Relaxed surfaces of CaTiO3 (I4/mcm)

Miller indices refer to the conventional cell with roughly a = 5.4 Å, c = 7.8 Å. A slab's termination, or an adsorbate's site, needn't be the most stable one. Unless it was free, the lattice is the bulk crystal's, which may come from another functional.

A (100) slab (6 Ca, 18 O and 6 Ti atoms), relaxed in HSE06+D4 with the first 18 atoms held:
30
Lattice="5.3619 0 0 0 7.7776 0 0 0 22.4353" pbc="T T F"
O 1.679 0 6.329
O 3.683 3.889 6.329
Ti 0.22 0 7.311
O 0 1.944 7.259
Ca 2.681 1.944 7.289
Ti 5.142 3.889 7.311
O 0 5.833 7.259
Ca 2.681 5.833 7.289
O 3.694 0 8.297
O 1.667 3.889 8.297
O 1.027 0 8.941
O 4.335 3.889 8.941
Ti 2.681 0 9.968
Ca 0 1.944 9.968
O 2.681 1.944 9.968
Ti 2.681 3.889 9.968
Ca 0 5.833 9.968
O 2.681 5.833 9.968
O 4.368 0 10.902
O 0.994 3.889 10.902
O 1.691 0 11.638
O 3.671 3.889 11.638
Ti 5.155 0 12.533
Ti 0.207 3.889 12.533
O 0 1.944 12.572
Ca 2.681 1.944 12.63
O 0 5.833 12.572
Ca 2.681 5.833 12.63
O 3.732 0 13.542
O 1.63 3.889 13.542

A (100) slab with OH added as an adsorbate (6 Ca, 1 H, 19 O and 6 Ti atoms, net moment 1 μB), relaxed in HSE06+D4 with the first 18 atoms held:
32
Lattice="5.3619 0 0 0 7.7776 0 0 0 22.4353" pbc="T T F"
O 1.679 0 6.329
O 3.683 3.889 6.329
Ti 0.22 0 7.311
O 0 1.944 7.259
Ca 2.681 1.944 7.289
Ti 5.142 3.889 7.311
O 0 5.833 7.259
Ca 2.681 5.833 7.289
O 3.694 0 8.297
O 1.667 3.889 8.297
O 1.027 0 8.941
O 4.335 3.889 8.941
Ti 2.681 0 9.968
Ca 0 1.944 9.968
O 2.681 1.944 9.968
Ti 2.681 3.889 9.968
Ca 0 5.833 9.968
O 2.681 5.833 9.968
O 4.34 0.014 10.949
O 0.989 3.874 10.928
O 1.628 0.036 11.573
O 3.66 3.9 11.678
Ti 0.157 3.963 12.532
O 5.001 2.062 12.624
O 0.051 5.835 12.558
Ca 2.568 5.865 12.625
Ti 5.143 7.705 12.655
Ca 2.586 1.803 12.803
O 1.528 3.799 13.585
O 3.681 7.611 13.578
O 0.936 0.722 14.055
H 0.458 1.005 14.836

A (100) slab with H added as an adsorbate (6 Ca, 1 H, 18 O and 6 Ti atoms, net moment 1 μB), relaxed in RPBE with the first 18 atoms held:
31
Lattice="5.4653 0 0 0 7.8786 0 0 0 22.5989" pbc="T T F"
O 1.703 0 6.336
O 3.763 3.939 6.336
Ti 0.241 0 7.342
O 0 1.97 7.265
Ca 2.733 1.97 7.315
Ti 5.224 3.939 7.342
O 0 5.909 7.265
Ca 2.733 5.909 7.315
O 3.763 0 8.359
O 1.703 3.939 8.359
O 1.057 0 8.993
O 4.409 3.939 8.993
Ti 2.733 0 10.049
Ca 0 1.97 10.049
O 2.733 1.97 10.049
Ti 2.733 3.939 10.049
Ca 0 5.909 10.049
O 2.733 5.909 10.049
O 4.441 -0.001 11.114
O 1.086 3.94 11.182
O 1.681 0 11.804
O 3.855 3.94 11.831
Ti 0.07 3.939 12.692
Ca 2.691 1.903 12.772
Ca 2.69 5.977 12.773
Ti 5.252 7.877 12.769
O 0.06 1.987 12.939
O 0.061 5.895 12.941
O 3.762 0.002 13.78
O 1.873 3.94 13.96
H 1.673 3.936 14.908

A (100) slab with H added as an adsorbate (6 Ca, 1 H, 18 O and 6 Ti atoms, net moment 1 μB), relaxed in RPBE with the first 18 atoms held:
31
Lattice="5.4653 0 0 0 7.8786 0 0 0 22.5989" pbc="T T F"
O 1.703 0 6.336
O 3.763 3.939 6.336
Ti 0.241 0 7.342
O 0 1.97 7.265
Ca 2.733 1.97 7.315
Ti 5.224 3.939 7.342
O 0 5.909 7.265
Ca 2.733 5.909 7.315
O 3.763 0 8.359
O 1.703 3.939 8.359
O 1.057 0 8.993
O 4.409 3.939 8.993
Ti 2.733 0 10.049
Ca 0 1.97 10.049
O 2.733 1.97 10.049
Ti 2.733 3.939 10.049
Ca 0 5.909 10.049
O 2.733 5.909 10.049
O 4.425 0 11.124
O 1.04 3.939 11.129
O 3.797 3.94 11.777
O 1.63 0.001 11.924
Ti 5.311 -0.001 12.718
Ca 2.8 2.151 12.781
Ti 0.207 3.939 12.775
Ca 2.798 5.728 12.782
O 5.354 1.974 12.923
O 5.358 5.905 12.922
H 2.724 0.001 13.251
O 1.698 3.938 13.786
O 3.534 7.877 13.821

A (100) slab (6 Ca, 18 O and 6 Ti atoms), relaxed in RPBE with the first 18 atoms held:
30
Lattice="5.4653 0 0 0 7.8786 0 0 0 22.5989" pbc="T T F"
O 1.703 0 6.336
O 3.763 3.939 6.336
Ti 0.241 0 7.342
O 0 1.97 7.265
Ca 2.733 1.97 7.315
Ti 5.224 3.939 7.342
O 0 5.909 7.265
Ca 2.733 5.909 7.315
O 3.763 0 8.359
O 1.703 3.939 8.359
O 1.057 0 8.993
O 4.409 3.939 8.993
Ti 2.733 0 10.049
Ca 0 1.97 10.049
O 2.733 1.97 10.049
Ti 2.733 3.939 10.049
Ca 0 5.909 10.049
O 2.733 5.909 10.049
O 1.009 3.937 11.029
O 4.457 7.877 11.029
O 1.733 0.003 11.759
O 3.732 3.943 11.76
Ti 0.224 3.938 12.698
Ti 5.241 7.877 12.698
Ca 2.737 1.97 12.793
O 5.457 1.97 12.765
O 0.008 5.909 12.765
Ca 2.727 5.909 12.793
O 1.669 3.935 13.731
O 3.796 7.874 13.73

A (100) slab (8 Ca, 24 O and 8 Ti atoms), relaxed in r2SCAN with the first 16 atoms held:
40
Lattice="5.357 0 0 0 7.7464 0 0 0 25.132" pbc="T T F"
Ti 2.679 0 11.227
Ca 0 1.937 11.227
O 2.679 1.937 11.227
Ti 2.679 3.873 11.227
Ca 0 5.81 11.227
O 2.679 5.81 11.227
O 4.319 0 12.265
O 1.038 3.873 12.265
O 1.64 0 12.867
O 3.717 3.873 12.867
Ti 0 0 13.905
O 0 1.937 13.905
Ca 2.679 1.937 13.905
Ti 0 3.873 13.905
O 0 5.81 13.905
Ca 2.679 5.81 13.905
O 1.653 0 7.611
O 3.704 3.873 7.611
Ca 2.679 1.937 8.534
Ca 2.679 5.81 8.534
Ti 0.207 0 8.617
O 0 1.937 8.566
Ti 5.15 3.873 8.617
O 0 5.81 8.566
O 3.661 0 9.538
O 1.696 3.873 9.538
O 0.986 0 10.266
O 4.372 3.873 10.266
O 3.664 0 14.866
O 1.693 3.873 14.866
O 0.982 0 15.594
O 4.375 3.873 15.594
Ti 2.885 0 16.515
Ti 2.472 3.873 16.515
Ca 0 1.937 16.598
O 2.679 1.937 16.566
Ca 0 5.81 16.598
O 2.679 5.81 16.566
O 4.332 0 17.521
O 1.025 3.873 17.521

A (112) slab (8 Ca, 24 O and 8 Ti atoms), relaxed in r2SCAN with the first 16 atoms held:
40
Lattice="5.4176 0 0 0 7.576 0 0 0 25.8526" pbc="T T F"
O 0.418 1.894 11.268
Ti 0.12 0 11.572
Ca 2.829 1.894 11.572
Ti 0.12 3.788 11.572
Ca 2.829 5.682 11.572
O 5.24 5.682 11.877
O 1.505 0 12.926
O 4.214 0.426 12.926
O 4.214 3.362 12.926
O 1.505 3.788 12.926
O 3.187 5.682 13.976
Ti 2.89 0 14.28
Ca 0.181 1.894 14.28
Ti 2.89 3.788 14.28
Ca 0.181 5.682 14.28
O 2.592 1.894 14.585
O 0.998 0.025 7.896
O 0.998 3.763 7.896
O 3.092 5.682 8.385
O 2.916 1.894 8.79
Ti 2.502 3.85 8.772
Ti 2.502 7.514 8.772
Ca 5.317 1.894 8.919
Ca 5.367 5.682 8.901
O 4.353 3.83 10.084
O 4.353 7.534 10.084
O 1.665 4.158 10.358
O 1.665 7.206 10.358
O 4.585 3.79 15.418
O 4.585 7.574 15.418
O 1.825 4.057 15.824
O 1.825 7.307 15.824
Ca 2.764 1.894 16.913
Ti 5.362 3.8 17.06
Ti 5.362 7.564 17.06
O 0.49 1.894 17.176
Ca 2.732 5.682 17.191
O 0.361 5.682 17.439
O 3.853 0.071 17.941
O 3.853 3.717 17.941

A (211) slab (10 Ca, 30 O and 10 Ti atoms), relaxed in r2SCAN with the first 17 atoms held:
50
Lattice="5.4176 0 0 -2.5281 8.9641 0 0 0 26.4639" pbc="T T F"
O 1.565 8.411 11.329
Ti 2.769 0.854 11.515
O 1.445 2.261 11.702
O 3.187 6.287 11.959
O 4.154 2.081 12.088
Ca 0.181 6.563 12.088
Ti 0.12 3.308 12.66
Ca 0.06 0.053 13.232
O 1.505 4.535 13.232
O 2.471 0.329 13.361
O -1.204 4.356 13.618
Ti 2.89 5.763 13.804
O 1.565 7.17 13.991
O 0.418 2.232 14.248
Ca 2.829 2.508 14.376
O -1.144 6.99 14.376
Ti 0.241 8.217 14.949
O 2.444 1.245 7.187
Ti 2.808 2.575 8.224
O 4.306 3.686 8.41
Ca 0.218 8.409 8.585
O 2.542 8.511 8.809
O 1.41 3.473 8.986
Ti 0.042 4.902 9.3
O -1.019 6.419 9.258
O 3.15 1.498 9.69
O 1.556 6.028 9.789
Ca 0.065 1.602 9.863
Ti 2.868 7.382 10.143
O -1.127 8.657 10.865
Ca 2.738 4.194 10.994
O -0.271 4.39 11.016
Ca 0.248 4.87 15.426
O 4.119 0.518 15.54
O 2.579 5.197 15.643
O 1.448 0.196 15.953
Ti 0.155 1.663 16.208
O 4.423 3.253 16.526
O 0.588 7.052 16.528
Ca 2.928 7.36 16.474
O 1.671 2.821 16.637
Ti 2.842 4.132 17.459
Ca 2.916 0.898 17.852
O -0.116 1.09 17.928
O -1.511 5.768 17.94
Ti 0.151 6.494 18.229
O 1.251 4.994 18.325
Ca 0.031 3.127 18.789
O 3.177 3.044 18.861
O 0.256 7.981 19.105

A (310) slab (14 Ca, 42 O and 14 Ti atoms), relaxed in r2SCAN with the first 28 atoms held:
70
Lattice="7.7464 0 0 -3.8732 8.4702 0 0 0 26.8783" pbc="T T F"
O 0 4.892 11.279
O 0 2.16 11.555
O -1.937 6.776 11.745
Ti 0 6.776 11.745
O 1.937 6.776 11.745
Ti 3.873 6.776 11.745
O 3.873 2.922 11.936
O 3.873 0.19 12.211
Ca -1.937 4.235 12.592
Ca 1.937 4.235 12.592
O 3.873 8.28 12.973
O 3.873 5.548 13.249
Ti 0 1.694 13.439
O 1.937 1.694 13.439
Ti 3.873 1.694 13.439
O 5.81 1.694 13.439
O 0 6.31 13.63
O 0 3.578 13.905
Ca -1.937 7.623 14.286
Ca 1.937 7.623 14.286
O 3.873 3.198 14.667
O 3.873 0.466 14.943
O -1.937 5.082 15.133
Ti 0 5.082 15.133
O 1.937 5.082 15.133
Ti 3.873 5.082 15.133
O 0 1.228 15.324
O 3.873 6.967 15.599
O 4.641 0.666 7.108
Ca 5.621 2.621 7.575
O 2.935 7.236 7.883
O -1.978 8.056 8.098
O 4.132 4.094 8.277
Ti 3.671 0.101 8.417
O -0.228 4.51 8.502
Ti -3.763 8.443 8.501
O -0.418 1.74 8.713
Ca 1.85 5.667 9.032
Ca -1.963 5.802 9.234
O 3.819 1.501 9.574
O 0.177 7.207 9.666
Ti -0.06 3.406 9.929
Ti 3.822 3.475 9.948
O 1.885 3.386 10.042
O 5.772 3.365 10.226
O 3.989 8.097 10.292
O 3.81 5.33 10.514
Ca 5.809 0.984 11.002
Ca 1.951 1.024 11.085
Ca 5.795 2.364 15.793
Ca 1.938 2.404 15.877
O 0.064 6.528 16.364
O -0.116 3.762 16.586
O 1.975 0.024 16.652
O 5.862 0.002 16.837
Ti 0.051 8.383 16.93
Ti -3.813 8.452 16.949
O 3.696 4.652 17.213
O 3.928 1.887 17.304
Ca -1.91 6.056 17.644
Ca 2.024 6.192 17.846
O 0.418 1.648 18.166
Ti -0.11 3.415 18.377
O 4.101 7.348 18.376
Ti 4.076 3.287 18.461
O -0.258 7.764 18.601
O 5.851 3.802 18.781
O 0.938 4.623 18.995
Ca 2.125 0.767 19.303
O 3.105 2.722 19.771

A (101) slab (12 Ca, 36 O and 12 Ti atoms), relaxed in r2SCAN with the first 24 atoms held:
60
Lattice="5.357 0 0 0 9.4183 0 0 0 28.2382" pbc="T T F"
O 0 1.731 11.916
Ca 2.679 1.731 11.916
Ca 0 6.441 11.916
O 2.679 6.441 11.916
O 1.64 3.915 12.164
O 4.319 8.624 12.164
Ti 0 3.324 13.018
Ti 2.679 8.033 13.018
O 3.717 2.734 13.872
O 1.038 7.443 13.872
Ca 0 0.208 14.119
O 2.679 0.208 14.119
O 0 4.917 14.119
Ca 2.679 4.917 14.119
O 1.038 2.391 14.367
O 3.717 7.1 14.367
Ti 2.679 1.801 15.221
Ti 0 6.51 15.221
O 4.319 1.21 16.075
O 1.64 5.919 16.075
Ca 0 3.394 16.322
O 2.679 3.394 16.322
O 0 8.103 16.322
Ca 2.679 8.103 16.322
O 2.741 2.355 7.179
Ca 2.875 4.603 7.563
O 5.186 4.606 7.756
O 1.712 6.718 7.807
Ti 0.246 6.145 8.613
Ti 2.561 1.666 8.74
O 0.907 1.176 9.357
O 3.674 5.803 9.499
O 2.81 3.202 9.734
Ca 2.639 7.83 9.719
O 3.679 0.555 9.758
Ca 5.326 3.283 9.797
O 0.058 7.845 9.78
O 1.037 5.32 10.05
Ti 5.352 0.031 10.703
Ti 2.751 4.885 10.842
O 1.653 8.986 11.619
O 4.33 4.285 11.694
O 4.33 5.549 16.545
O 1.653 0.848 16.62
Ti 2.751 4.949 17.397
Ti 5.352 0.385 17.535
O 1.037 4.514 18.188
Ca 5.326 6.551 18.442
O 0.058 1.99 18.458
Ca 2.639 2.004 18.52
O 2.81 6.633 18.504
O 3.679 9.279 18.48
O 3.674 4.031 18.739
O 0.907 8.659 18.881
Ti 2.561 8.168 19.498
Ti 0.246 3.689 19.625
O 1.712 3.116 20.432
O 5.186 5.228 20.483
Ca 2.875 5.231 20.675
O 2.741 7.48 21.059
